Relaxed structures from a DFT study of a regular Hf-O bond near the interface of amorphous HfO2 on amorphous SiO2

They can include metastable forms and reference structures, such as a clean host or a free molecule. Learned potentials proposed many of the starting structures, and made any amorphous part.

A reaction's end (H2Hf40O151Si35), relaxed in r2SCAN:
228
Lattice="11 0 0 0 11 0 0 0 24.3671" pbc="T T T"
O 7.046 3.707 0.062
Hf 8.052 7.365 0.145
Si 7.993 2.382 0.178
Hf 3.338 10.774 0.214
O 1.225 3.277 0.556
O 0.833 8.748 0.595
O 7.016 1.272 0.914
Hf 4.344 7.607 0.892
O 9.309 2.804 1.073
Hf 10.607 4.613 1.138
O 6.257 8.021 1.208
O 1.662 0.285 1.262
O 9.046 8.725 1.393
Hf 10.834 10.433 1.405
O 8.727 5.838 1.485
Hf 7.261 10.092 1.465
O 3.998 0.904 1.863
O 3.469 9.294 1.861
O 8.999 0.15 1.971
Hf 2.248 2.116 2.06
O 0.661 5.864 2.266
O 4.157 3.385 2.511
O 3.45 6.716 2.46
Hf 5.653 1.961 2.698
O 0.144 1.356 2.894
O 5.831 10.798 2.921
O 7.372 3.025 2.965
O 0.199 9.146 3.01
Hf 9.23 1.885 3.098
O 9.817 4.12 3.216
Hf 7.911 4.977 3.201
Hf 1.628 7.636 3.204
O 7.53 9.131 3.283
O 1.488 3.442 3.393
Hf 9.331 8.29 3.397
Hf 3.72 10.461 3.494
O 5.991 5.51 3.61
Hf 4.021 5.1 3.66
O 2.538 1.012 3.909
O 8.162 0.596 4.347
Hf 0.384 4.98 4.316
O 8.347 6.67 4.327
O 10.912 7.095 4.377
O 2.751 8.765 4.453
O 5.354 1.694 4.628
O 2.193 5.971 4.558
Hf 6.66 10.1 4.827
Hf 1.108 1.955 4.986
O 9.989 2.313 5.16
O 4.669 10.198 5.228
O 3.881 3.875 5.295
O 9.258 9.1 5.295
O 7.651 4.423 5.447
O 6.142 8.179 5.442
O 4.495 6.282 5.55
O 0.271 0.142 5.687
Hf 6.549 6.219 5.684
O 1.269 3.865 5.801
O 10.179 5.291 6.02
Hf 9.185 0.331 6.057
Hf 4.134 8.381 6.136
Hf 9.819 7.293 6.19
Hf 4.438 2.193 6.338
Hf 2.75 5.144 6.544
O 2.416 1.642 6.602
Hf 9.093 3.604 6.587
O 7.259 10.666 6.669
O 8.044 6.804 7.048
O 8.378 1.818 7.15
O 0.446 8.015 7.093
O 3.082 7.034 7.328
Hf 0.78 10.055 7.251
O 2.723 9.725 7.444
O 4.823 0.569 7.592
O 5.908 2.884 7.585
O 9.741 10.281 7.761
O 3.427 3.691 7.905
O 5.043 8.727 7.915
O 10.988 3.082 7.987
O 1.272 5.476 8.016
O 5.837 5.78 8.053
Hf 6.731 0.96 8.208
Hf 1.827 2.264 8.485
O 8.773 4.235 8.506
O 0.771 0.54 8.623
Hf 1.697 7.37 8.74
Hf 7.792 6.047 8.928
Hf 3.934 10.361 9.053
Hf 5.093 4.029 9.213
Hf 10.827 4.641 9.229
O 9.794 6.501 9.221
Hf 4.949 7.372 9.368
O 0.422 8.903 9.499
O 6.176 10.422 9.517
O 8.421 1.193 9.64
O 3.325 1.363 9.553
O 3.216 8.373 9.674
Hf 9.982 10.904 9.687
O 3.792 5.774 9.845
O 6.988 7.613 9.821
O 5.969 2.233 10.07
O 6.843 4.675 10.197
O 1.399 3.549 10.262
H 1.469 9.685 10.303
O 1.063 6.266 10.475
Hf 7.962 2.983 10.569
O 9.083 9.313 10.638
O 2.153 10.343 10.566
H 1.669 0.141 10.821
O 9.852 3.722 10.892
Hf 10.401 7.68 10.854
O 4.022 3.706 11.044
Hf 7.061 9.397 10.981
O 10.907 0.903 11.102
O 5.177 8.319 11.335
O 4.37 10.682 11.327
Hf 4.296 1.748 11.437
Hf 2.607 5.106 11.434
Hf 0.284 2.642 11.874
O 9.012 6.63 11.887
O 7.361 10.937 12.147
O 2.404 1.843 12.321
Si 4.323 9.365 12.259
O 7.922 2.462 12.433
O 0.396 7.944 12.515
O 1.092 4.35 12.942
O 5.506 1.677 12.984
O 3.514 5.973 12.975
O 7.328 8.225 12.998
O 2.996 8.817 12.989
Si 7.058 1.225 13.064
Si 8.449 7.061 13.316
O 5.309 9.75 13.513
Si 1.87 1.463 13.837
O 0.347 1.967 13.763
Si 0.125 7.627 14.069
O 1.941 10.899 14.069
O 9.698 4.18 14.237
O 7.758 5.873 14.159
Si 6.26 8.656 14.201
Si 4.357 6.065 14.347
O 9.525 7.799 14.284
Si 0.297 4.577 14.396
O 5.429 7.302 14.432
Si 2.35 9.396 14.371
O 7.528 0.897 14.578
O 5.085 4.624 14.564
O 0.5 6.159 14.586
O 2.829 2.213 14.879
O 1.038 8.643 14.909
Si 8.453 4.766 15.125
O 7.155 9.355 15.355
O 3.438 9.339 15.56
O 7.257 3.82 15.711
O 3.494 6.316 15.717
O 0.75 3.922 15.802
Si 7.742 10.848 15.765
Si 5.638 3.931 15.93
O 4.984 2.478 16.257
O 9.287 10.916 16.273
Si 3.43 2.041 16.369
O 9.185 5.442 16.397
O 3.123 0.556 16.9
O 0.358 1.481 16.856
Si 3.395 9.983 17.038
O 6.899 0.294 17.063
Si 0.938 2.999 17.111
O 5.11 4.859 17.174
Si 4.226 6.234 17.17
O 2.543 2.976 17.358
O 5.329 7.39 17.437
Si 10.07 0.691 17.469
O 4.808 9.878 17.726
Si 8.966 5.743 17.961
O 2.394 9.121 17.967
O 9.198 1.843 18.241
O 7.642 6.581 18.157
Si 6.213 10.403 18.201
O 3.109 6.509 18.313
O 0.196 3.526 18.461
O 10.223 6.584 18.506
Si 6.467 7.544 18.579
O 7.043 9.059 18.57
O 10.446 10.621 18.63
O 8.742 4.373 18.78
Si 2.625 7.905 19.024
Si 9.729 3.142 19.067
O 6.003 0.306 19.502
O 1.246 7.627 19.755
Si 10.703 7.253 19.888
O 5.934 7.114 20.052
Si 9.925 10.226 20.118
O 3.685 8.392 20.165
O 9.895 8.617 20.233
O 8.446 10.796 20.418
Si 7.048 0.547 20.688
O 9.714 2.899 20.683
O 7.239 2.134 20.798
O 10.505 6.182 21.095
Si 4.751 7.565 21.068
O 10.92 10.902 21.203
Si 8.394 2.887 21.634
O 3.955 6.297 21.683
O 7.847 4.357 22.008
O 6.366 10.998 22.035
O 5.431 8.517 22.214
O 1.003 1.884 22.597
O 5.223 4.24 22.639
O 1.037 7.524 22.644
Si 0.439 0.347 22.657
Si 10.674 6.586 22.659
O 2.611 4.126 22.758
Si 3.896 5.156 22.851
O 8.564 2.067 23.041
Si 6.159 9.741 22.994
O 1.743 10.298 22.97
Si 6.705 4.649 23.136
O 9.427 7.452 23.139
Si 1.994 2.817 23.5
O 6.777 6.181 23.553
Si 1.604 8.694 23.568
O 10.782 5.332 23.689
O 3.206 8.624 23.838
O 7.525 9.345 23.773
O 10.459 0.052 23.877
O 3.128 1.81 24.081
O 3.945 5.927 24.263
O 5.29 10.268 24.279

A reaction's end (H2Hf40O151Si35), relaxed in r2SCAN:
228
Lattice="11 0 0 0 11 0 0 0 24.3671" pbc="T T T"
O 7.044 3.697 0.089
Si 7.995 2.372 0.204
Hf 8.051 7.344 0.155
Hf 3.345 10.769 0.224
O 1.239 3.26 0.557
O 0.858 8.75 0.633
O 7.019 1.26 0.926
Hf 4.349 7.606 0.879
O 9.315 2.788 1.092
Hf 10.614 4.586 1.152
O 6.262 8.001 1.201
O 1.686 0.296 1.276
O 9.051 8.719 1.378
Hf 10.854 10.455 1.446
O 8.734 5.815 1.486
Hf 7.269 10.088 1.461
O 4.038 0.892 1.864
O 3.497 9.298 1.864
O 8.998 0.142 2.003
Hf 2.297 2.13 2.065
O 0.644 5.876 2.27
O 3.45 6.704 2.437
O 4.16 3.373 2.501
Hf 5.668 1.962 2.732
O 0.155 1.319 2.928
O 7.397 2.984 3.008
O 0.197 9.152 3.018
O 5.886 10.82 2.967
Hf 9.237 1.857 3.147
O 9.829 4.092 3.236
Hf 7.928 4.963 3.222
Hf 1.629 7.65 3.181
O 7.514 9.088 3.251
O 1.492 3.44 3.369
Hf 9.325 8.258 3.37
Hf 3.784 10.455 3.504
Hf 4.02 5.106 3.647
O 5.999 5.438 3.641
O 2.591 1.012 3.924
Hf 0.383 4.997 4.313
O 8.367 6.646 4.286
O 8.231 0.554 4.417
O 10.936 7.139 4.39
O 2.83 8.733 4.411
O 2.181 5.989 4.548
O 5.325 1.724 4.665
Hf 6.755 10.039 4.855
Hf 1.115 1.92 4.97
O 10.042 2.274 5.194
O 9.18 9.105 5.248
O 4.755 10.151 5.224
O 3.836 3.873 5.274
O 7.727 4.415 5.492
O 4.46 6.285 5.486
O 6.197 8.129 5.476
O 0.34 0.041 5.654
Hf 6.564 6.172 5.74
O 1.256 3.845 5.77
O 10.212 5.367 6.015
Hf 9.285 0.287 6.122
Hf 4.16 8.332 6.077
Hf 9.893 7.406 6.209
Hf 4.368 2.228 6.342
Hf 2.73 5.179 6.529
Hf 9.229 3.634 6.607
O 2.37 1.566 6.677
O 7.29 10.669 6.725
O 8.139 6.817 7.031
O 8.393 1.854 7.103
O 0.543 8.131 7.084
O 2.827 9.522 7.254
Hf 0.926 10.205 7.365
O 3.327 6.944 7.523
O 4.824 0.573 7.596
O 5.833 2.874 7.637
O 9.754 10.022 7.71
O 3.336 3.739 7.82
O 5.888 5.862 7.841
O 5.149 8.746 7.912
O 0.084 3.312 7.988
O 1.225 5.643 7.955
Hf 6.775 1.049 8.115
O 0.148 0.91 8.214
O 8.793 4.237 8.525
Hf 1.761 2.222 8.551
Hf 1.728 7.479 8.692
Hf 7.741 5.984 8.832
Hf 4.097 10.211 8.876
O 2.176 0.075 9.096
Hf 4.89 7.243 9.244
Hf 4.844 3.779 9.349
Hf 10.869 4.764 9.288
O 9.709 6.538 9.369
O 8.352 1.266 9.573
O 3.557 2.09 9.62
O 0.516 9.027 9.551
O 6.269 10.429 9.612
Hf 9.882 10.969 9.553
O 3.259 8.412 9.694
O 6.895 7.529 9.765
O 3.814 5.642 9.917
H 1.745 10.885 9.945
O 6.703 4.627 10.087
O 5.975 2.155 10.206
O 1.373 3.63 10.332
H 6.303 0.05 10.368
O 1.088 6.358 10.426
Hf 7.9 3.023 10.536
O 9.115 9.37 10.566
Hf 10.463 7.802 10.808
O 0.017 0.933 10.855
O 9.803 3.775 10.915
O 4.01 10.678 11.144
Hf 7.255 8.929 11.212
O 5.171 8.347 11.338
O 4.033 3.781 11.487
Hf 2.564 5.13 11.534
Hf 4.165 1.78 11.576
Hf 0.201 2.615 11.828
O 8.696 7.171 11.871
O 7.216 10.769 12.025
Si 4.224 9.402 12.146
O 2.271 1.741 12.355
O 7.956 2.289 12.35
O 0.304 7.763 12.574
O 2.87 8.9 12.889
Si 7.048 1.083 12.968
O 5.506 1.565 12.988
O 0.998 4.301 12.971
O 3.295 6.091 13.108
O 7.179 8.342 13.266
Si 8.354 7.207 13.45
O 5.122 9.83 13.469
O 0.173 1.917 13.716
Si 1.686 1.395 13.854
O 7.725 5.897 14.126
Si 0.075 7.536 14.141
O 9.574 4.126 14.241
O 1.701 10.839 14.15
Si 5.976 8.772 14.328
Si 2.283 9.372 14.338
Si 0.178 4.489 14.411
Si 4.182 6.115 14.443
O 9.489 7.845 14.396
O 7.549 0.761 14.482
O 5.234 7.369 14.5
O 4.952 4.688 14.591
O 0.352 6.063 14.677
O 2.674 2.15 14.871
O 1.069 8.506 14.929
Si 8.357 4.761 15.121
O 3.41 9.359 15.505
O 6.858 9.426 15.51
O 7.136 3.828 15.665
O 0.618 3.815 15.804
O 3.374 6.313 15.847
Si 7.626 10.87 15.803
Si 5.524 3.943 15.922
O 4.86 2.485 16.198
Si 3.319 2.012 16.348
O 9.165 10.855 16.337
O 9.072 5.432 16.403
O 3.042 0.528 16.894
O 0.266 1.41 16.887
Si 3.351 9.961 17.01
O 6.808 0.425 17.08
Si 0.84 2.932 17.129
O 5.051 4.835 17.213
Si 4.173 6.212 17.263
O 2.447 2.939 17.354
Si 9.975 0.638 17.514
O 5.278 7.38 17.467
O 4.77 9.899 17.691
O 2.388 9.06 17.937
Si 8.904 5.732 17.977
O 7.614 6.618 18.189
Si 6.155 10.457 18.191
O 9.114 1.807 18.271
O 3.095 6.474 18.442
O 0.114 3.486 18.47
O 10.185 6.539 18.523
O 7.008 9.112 18.515
Si 6.436 7.593 18.582
O 10.37 10.58 18.673
O 8.665 4.352 18.778
Si 9.647 3.117 19.08
Si 2.589 7.903 19.068
O 5.938 0.303 19.527
O 1.18 7.674 19.754
Si 10.655 7.232 19.902
O 5.913 7.191 20.062
O 3.631 8.416 20.214
Si 9.855 10.187 20.165
O 9.811 8.574 20.259
O 8.377 10.765 20.455
Si 6.987 0.534 20.716
O 9.664 2.883 20.692
O 7.194 2.119 20.826
O 10.514 6.155 21.109
Si 4.72 7.58 21.091
O 10.857 10.864 21.242
Si 8.356 2.868 21.659
O 3.952 6.278 21.669
O 7.821 4.342 22.027
O 6.298 10.989 22.058
O 5.402 8.502 22.255
O 0.994 1.862 22.599
Si 0.416 0.33 22.679
O 2.6 4.11 22.747
O 5.209 4.223 22.662
Si 10.675 6.561 22.676
O 1.03 7.511 22.672
Si 3.881 5.144 22.848
Si 6.147 9.725 23.02
O 1.721 10.285 22.978
O 8.548 2.051 23.059
O 9.419 7.42 23.141
Si 6.689 4.636 23.164
Si 1.994 2.797 23.496
O 6.759 6.169 23.57
Si 1.598 8.689 23.589
O 10.787 5.305 23.701
O 3.204 8.631 23.839
O 7.53 9.334 23.763
O 10.453 0.053 23.914
O 3.139 1.798 24.071
O 3.92 5.93 24.25
O 5.303 10.244 24.323

A reaction's end (H2Hf40O151Si35), relaxed in r2SCAN:
228
Lattice="11 0 0 0 11 0 0 0 24.3671" pbc="T T T"
O 7.043 3.679 0.088
Si 8.002 2.359 0.194
Hf 8.057 7.34 0.176
Hf 3.34 10.753 0.205
O 1.243 3.241 0.569
O 0.838 8.716 0.611
O 7.024 1.24 0.914
Hf 4.354 7.591 0.895
O 9.321 2.775 1.088
Hf 10.614 4.581 1.144
O 6.266 8.009 1.246
O 1.663 0.261 1.254
O 9.047 8.689 1.431
Hf 10.838 10.407 1.416
O 8.746 5.787 1.47
Hf 7.264 10.066 1.486
O 3.991 0.884 1.865
O 3.474 9.271 1.851
O 9.003 0.124 1.992
Hf 2.238 2.079 2.085
O 0.678 5.824 2.277
O 4.157 3.362 2.521
O 3.455 6.692 2.458
Hf 5.655 1.939 2.691
O 0.155 1.308 2.904
O 5.838 10.785 2.92
O 7.383 2.987 2.963
O 0.212 9.13 3.028
Hf 9.245 1.85 3.124
O 9.827 4.093 3.231
Hf 7.92 4.939 3.185
Hf 1.624 7.601 3.198
O 7.553 9.145 3.328
O 1.489 3.398 3.421
Hf 9.345 8.29 3.445
Hf 3.724 10.429 3.488
O 6 5.496 3.581
Hf 4.034 5.083 3.659
O 2.541 0.975 3.931
Hf 0.411 4.943 4.331
O 8.345 6.652 4.312
O 8.194 0.575 4.394
O 10.917 7.063 4.388
O 2.775 8.719 4.426
O 5.381 1.669 4.629
O 2.211 5.948 4.576
Hf 6.662 10.116 4.852
Hf 1.125 1.916 5.033
O 10.021 2.283 5.168
O 4.668 10.166 5.213
O 3.894 3.858 5.295
O 7.648 4.399 5.403
O 6.152 8.173 5.418
O 9.303 9.067 5.362
Hf 6.589 6.232 5.643
O 4.524 6.253 5.555
O 0.298 0.13 5.82
O 1.3 3.835 5.832
O 10.201 5.253 6.018
Hf 9.212 0.291 6.123
Hf 4.127 8.339 6.1
Hf 9.854 7.252 6.229
Hf 4.459 2.188 6.332
Hf 9.075 3.584 6.536
O 2.441 1.619 6.633
Hf 2.788 5.119 6.574
O 7.3 10.604 6.708
O 8.053 6.746 7.05
O 8.37 1.811 7.146
O 0.493 7.993 7.093
O 2.749 9.685 7.347
O 3.168 6.995 7.402
Hf 0.788 10.021 7.396
O 4.861 0.529 7.495
O 5.933 2.864 7.579
O 3.464 3.671 7.936
O 5.085 8.709 7.862
O 9.782 10.358 7.892
O 0.017 2.986 8.03
O 1.298 5.465 8.027
O 5.85 5.75 8.134
Hf 6.742 0.955 8.206
O 8.857 4.241 8.424
Hf 1.859 2.261 8.496
Hf 1.725 7.361 8.775
O 0.912 0.464 8.876
Hf 4.006 10.321 8.911
Hf 7.801 5.98 8.963
Hf 10.821 4.628 9.202
O 9.802 6.508 9.19
Hf 5.203 3.968 9.251
Hf 4.952 7.377 9.339
O 3.348 1.253 9.486
O 0.452 8.862 9.469
O 8.266 0.92 9.582
O 6.01 10.398 9.588
O 3.211 8.469 9.661
O 6.98 7.583 9.833
Hf 10.095 10.891 9.845
O 3.807 5.808 9.915
O 5.97 2.148 10.057
O 6.994 4.506 10.159
O 1.412 3.542 10.264
O 1.086 6.279 10.503
Hf 8.2 2.751 10.617
O 9.106 9.292 10.681
Hf 10.407 7.656 10.819
O 9.864 4 10.94
O 10.038 1.526 11.015
O 4.027 3.637 10.998
Hf 7.075 9.385 10.961
H 1.588 10.526 11.196
Hf 4.247 1.663 11.341
O 5.148 8.354 11.305
O 3.787 10.571 11.284
Hf 2.637 5.08 11.4
O 0.677 10.567 11.53
Hf 0.288 2.751 11.893
O 9.01 6.687 11.918
H 0.593 9.765 12.095
Si 4.185 9.308 12.213
O 7.296 10.918 12.156
O 2.349 1.902 12.26
O 7.76 2.483 12.467
O 0.326 8.083 12.538
O 5.37 1.544 12.943
O 1.007 4.396 12.985
O 3.483 5.926 12.97
O 7.264 8.258 12.973
O 2.94 8.676 13.044
Si 6.944 1.207 13.063
Si 8.407 7.119 13.327
O 5.194 9.77 13.43
O 0.322 1.853 13.692
Si 1.871 1.447 13.778
O 2.129 10.896 14.014
Si 0.054 7.728 14.094
Si 6.161 8.696 14.145
O 9.644 4.217 14.25
O 7.723 5.935 14.183
Si 4.316 6.069 14.339
O 9.456 7.896 14.302
Si 0.226 4.664 14.421
O 5.358 7.329 14.387
Si 2.369 9.373 14.41
O 7.417 0.924 14.585
O 5.064 4.644 14.57
O 0.426 6.251 14.592
O 2.763 2.254 14.843
O 0.976 8.751 14.928
Si 8.399 4.806 15.137
O 7.032 9.393 15.318
O 3.425 9.279 15.622
O 7.213 3.853 15.732
O 3.453 6.322 15.708
O 0.692 3.966 15.799
Si 7.629 10.87 15.766
Si 5.593 3.952 15.942
O 4.922 2.501 16.243
Si 3.368 2.051 16.329
O 9.172 10.928 16.288
O 9.15 5.467 16.406
O 3.079 0.551 16.831
O 0.262 1.5 16.821
O 6.773 0.31 17.056
Si 0.867 3.007 17.088
Si 3.34 9.989 17.074
O 5.06 4.879 17.185
Si 4.189 6.262 17.162
O 2.471 2.959 17.334
O 5.301 7.417 17.404
Si 9.989 0.705 17.464
O 4.711 9.904 17.845
Si 8.928 5.76 17.972
O 2.317 9.151 18.004
O 9.127 1.855 18.249
O 7.613 6.614 18.155
Si 6.146 10.429 18.234
O 3.08 6.55 18.307
O 0.136 3.53 18.445
O 10.192 6.584 18.521
Si 6.427 7.57 18.561
O 6.997 9.088 18.559
O 10.397 10.641 18.621
O 8.689 4.389 18.786
Si 2.582 7.926 19.049
Si 9.674 3.154 19.066
O 5.987 0.337 19.535
O 1.213 7.615 19.78
Si 10.668 7.251 19.905
O 5.886 7.129 20.026
Si 9.903 10.233 20.118
O 3.638 8.396 20.2
O 9.864 8.624 20.231
O 8.431 10.808 20.433
Si 7.036 0.556 20.72
O 9.689 2.912 20.682
O 7.219 2.143 20.841
O 10.471 6.177 21.107
Si 4.724 7.561 21.074
O 10.911 10.893 21.202
Si 8.388 2.894 21.658
O 3.951 6.277 21.685
O 7.845 4.362 22.046
O 6.366 10.982 22.062
O 5.433 8.499 22.216
O 0.991 1.86 22.612
Si 0.429 0.322 22.664
O 5.221 4.226 22.661
Si 10.669 6.558 22.674
O 1.032 7.494 22.655
O 2.609 4.101 22.764
Si 3.888 5.138 22.858
Si 6.165 9.714 23.009
O 1.729 10.268 22.973
O 8.579 2.064 23.055
Si 6.697 4.635 23.172
O 9.427 7.422 23.169
Si 2.001 2.785 23.503
O 6.755 6.164 23.605
Si 1.601 8.666 23.577
O 10.791 5.295 23.691
O 3.206 8.602 23.835
O 7.529 9.315 23.788
O 10.45 0.017 23.884
O 3.144 1.768 24.047
O 3.929 5.915 24.266
O 5.291 10.23 24.295

A reaction's end (H2Hf40O151Si35), relaxed in r2SCAN:
228
Lattice="11 0 0 0 11 0 0 0 24.3671" pbc="T T T"
O 7.019 3.705 0.056
Si 7.972 2.386 0.176
Hf 8.062 7.359 0.16
Hf 3.354 10.793 0.19
O 1.238 3.249 0.546
O 0.853 8.749 0.631
O 7.019 1.275 0.93
Hf 4.37 7.632 0.865
O 9.301 2.808 1.051
Hf 10.619 4.602 1.127
O 1.701 0.288 1.248
O 6.285 8.023 1.227
O 9.055 8.73 1.403
Hf 10.855 10.483 1.421
O 8.745 5.834 1.484
Hf 7.263 10.104 1.479
O 4.023 0.931 1.85
O 3.495 9.308 1.843
O 9.002 0.154 2
Hf 2.258 2.115 2.07
O 0.715 5.847 2.221
O 3.492 6.73 2.429
O 4.179 3.409 2.528
Hf 5.67 1.989 2.734
O 0.157 1.371 2.81
O 5.866 10.833 2.942
O 7.395 3.054 2.971
O 0.23 9.209 3.02
Hf 9.254 1.91 3.086
Hf 1.657 7.663 3.135
O 9.849 4.125 3.204
Hf 7.946 5.009 3.229
O 7.547 9.157 3.314
O 1.519 3.434 3.407
Hf 9.371 8.357 3.395
Hf 3.764 10.474 3.474
O 6.027 5.531 3.644
Hf 4.051 5.138 3.66
O 2.564 1.019 3.918
Hf 0.445 5.001 4.277
O 8.405 6.718 4.338
O 10.937 7.117 4.292
O 8.185 0.646 4.372
O 2.815 8.755 4.382
O 2.225 6.015 4.53
O 5.354 1.729 4.665
Hf 6.724 10.113 4.874
Hf 1.192 2 5.044
O 10.053 2.33 5.166
O 4.737 10.18 5.187
O 3.903 3.909 5.307
O 9.325 9.169 5.33
O 7.701 4.452 5.446
O 4.495 6.311 5.524
O 6.22 8.178 5.504
O 0.338 0.172 5.635
Hf 6.558 6.213 5.746
O 1.306 3.924 5.797
O 10.225 5.308 5.956
Hf 9.263 0.408 6.053
Hf 9.836 7.284 6.111
Hf 4.165 8.377 6.073
Hf 4.442 2.253 6.382
Hf 9.158 3.652 6.569
Hf 2.791 5.165 6.575
O 2.438 1.724 6.673
O 7.393 10.658 6.733
O 0.488 8.004 6.981
O 8.377 1.893 7.123
O 8.123 6.808 7.051
O 2.784 9.597 7.092
Hf 0.846 10.006 7.148
O 4.917 0.58 7.549
O 3.301 7.006 7.501
O 5.936 2.91 7.62
O 10.033 10.692 7.842
O 1.235 5.582 7.937
O 5.047 8.936 7.871
O 0.074 3.098 8.023
O 3.436 3.776 7.953
O 5.882 5.791 7.962
Hf 6.821 1.011 8.194
O 8.869 4.306 8.466
O 1.638 0.149 8.635
Hf 1.772 2.191 8.698
Hf 1.7 7.452 8.701
Hf 3.695 10.475 8.794
Hf 7.829 6.076 8.926
Hf 5.129 4.042 9.236
Hf 10.882 4.751 9.223
Hf 4.883 7.499 9.22
O 0.452 8.948 9.344
O 9.787 6.55 9.383
O 3.524 1.542 9.521
O 3.162 8.594 9.624
O 8.538 1.219 9.672
O 6.873 7.629 9.678
O 6.292 10.496 9.7
Hf 10.175 10.879 9.823
O 3.889 5.861 9.921
O 6.064 2.233 10.082
O 6.904 4.686 10.163
O 8.969 9.272 10.173
O 1.478 3.781 10.316
H 6.345 0.136 10.431
O 0.34 1.445 10.361
O 1.158 6.415 10.394
Hf 8.031 2.975 10.555
O 9.867 3.857 10.92
Hf 10.513 7.9 10.892
O 4.083 3.753 11.088
Hf 7.272 9.027 11.129
O 3.915 10.674 11.186
O 5.157 8.366 11.257
Hf 4.247 1.767 11.425
Hf 2.679 5.225 11.391
O 10.725 9.929 11.692
Hf 0.323 2.787 11.838
O 8.707 7.242 11.785
Si 4.198 9.37 12.102
O 7.379 10.781 12.099
H 0.478 10.205 12.226
O 2.407 1.944 12.322
O 8.02 2.325 12.387
O 0.339 7.312 12.597
O 2.892 8.726 12.843
O 5.563 1.556 12.869
Si 7.111 1.106 12.987
O 1.003 4.337 13.088
O 3.409 5.994 13.067
O 7.168 8.318 13.198
Si 8.346 7.19 13.361
O 5.105 9.794 13.425
O 0.242 1.751 13.55
Si 1.802 1.403 13.75
O 1.966 10.829 13.89
O 7.736 5.842 13.993
Si 0.07 7.449 14.159
O 9.625 4.15 14.325
O 9.481 7.786 14.335
Si 5.995 8.752 14.272
Si 2.318 9.317 14.251
Si 4.247 6.071 14.428
O 7.514 0.844 14.537
Si 0.219 4.536 14.528
O 5.274 7.343 14.495
O 5.01 4.644 14.59
O 0.973 8.623 14.776
O 2.663 2.142 14.878
O 0.401 6.085 14.934
Si 8.349 4.797 15.098
O 6.87 9.437 15.443
O 3.374 9.25 15.474
O 7.175 3.818 15.665
O 3.434 6.27 15.834
Si 7.624 10.868 15.795
O 0.63 3.739 15.863
Si 5.561 3.894 15.922
O 4.902 2.426 16.157
Si 3.362 1.958 16.322
O 9.17 10.826 16.308
O 8.943 5.6 16.367
O 3.103 0.456 16.815
O 0.312 1.32 16.891
Si 3.367 9.888 16.964
O 6.814 0.376 17.098
Si 0.894 2.833 17.163
O 5.054 4.755 17.22
Si 4.227 6.166 17.256
O 2.503 2.846 17.372
Si 9.996 0.573 17.497
O 5.395 7.273 17.451
O 4.793 9.791 17.634
O 2.385 9.039 17.919
Si 8.931 5.726 17.971
Si 6.152 10.386 18.179
O 9.149 1.741 18.264
O 3.159 6.485 18.431
O 7.685 6.566 18.446
O 0.194 3.363 18.526
O 10.25 6.492 18.493
O 7.032 9.062 18.509
O 8.747 4.279 18.648
Si 6.469 7.546 18.634
O 10.368 10.503 18.651
Si 9.689 3.053 19.061
Si 2.606 7.896 19.059
O 5.907 0.218 19.523
O 1.204 7.636 19.745
Si 10.676 7.2 19.881
O 5.87 7.203 20.096
Si 9.848 10.147 20.15
O 3.615 8.45 20.217
O 9.825 8.535 20.249
O 8.367 10.723 20.435
Si 6.975 0.496 20.69
O 9.638 2.872 20.678
O 7.178 2.084 20.773
O 10.518 6.139 21.101
Si 4.683 7.608 21.112
O 10.843 10.853 21.22
Si 8.316 2.855 21.622
O 3.895 6.315 21.68
O 7.779 4.331 21.982
O 6.302 10.987 22.057
O 5.388 8.511 22.282
O 0.979 1.869 22.576
O 5.188 4.264 22.637
Si 0.406 0.334 22.652
O 2.581 4.128 22.749
Si 10.675 6.571 22.66
O 1.027 7.523 22.661
Si 3.855 5.17 22.848
O 8.506 2.047 23.03
Si 6.156 9.731 23.029
O 1.708 10.291 22.964
Si 6.673 4.654 23.137
O 9.424 7.432 23.137
Si 1.986 2.798 23.475
O 6.776 6.183 23.564
Si 1.593 8.698 23.584
O 10.786 5.312 23.679
O 3.201 8.649 23.827
O 7.539 9.346 23.771
O 10.444 0.065 23.892
O 3.144 1.79 24.005
O 3.919 5.951 24.252
O 5.314 10.248 24.336
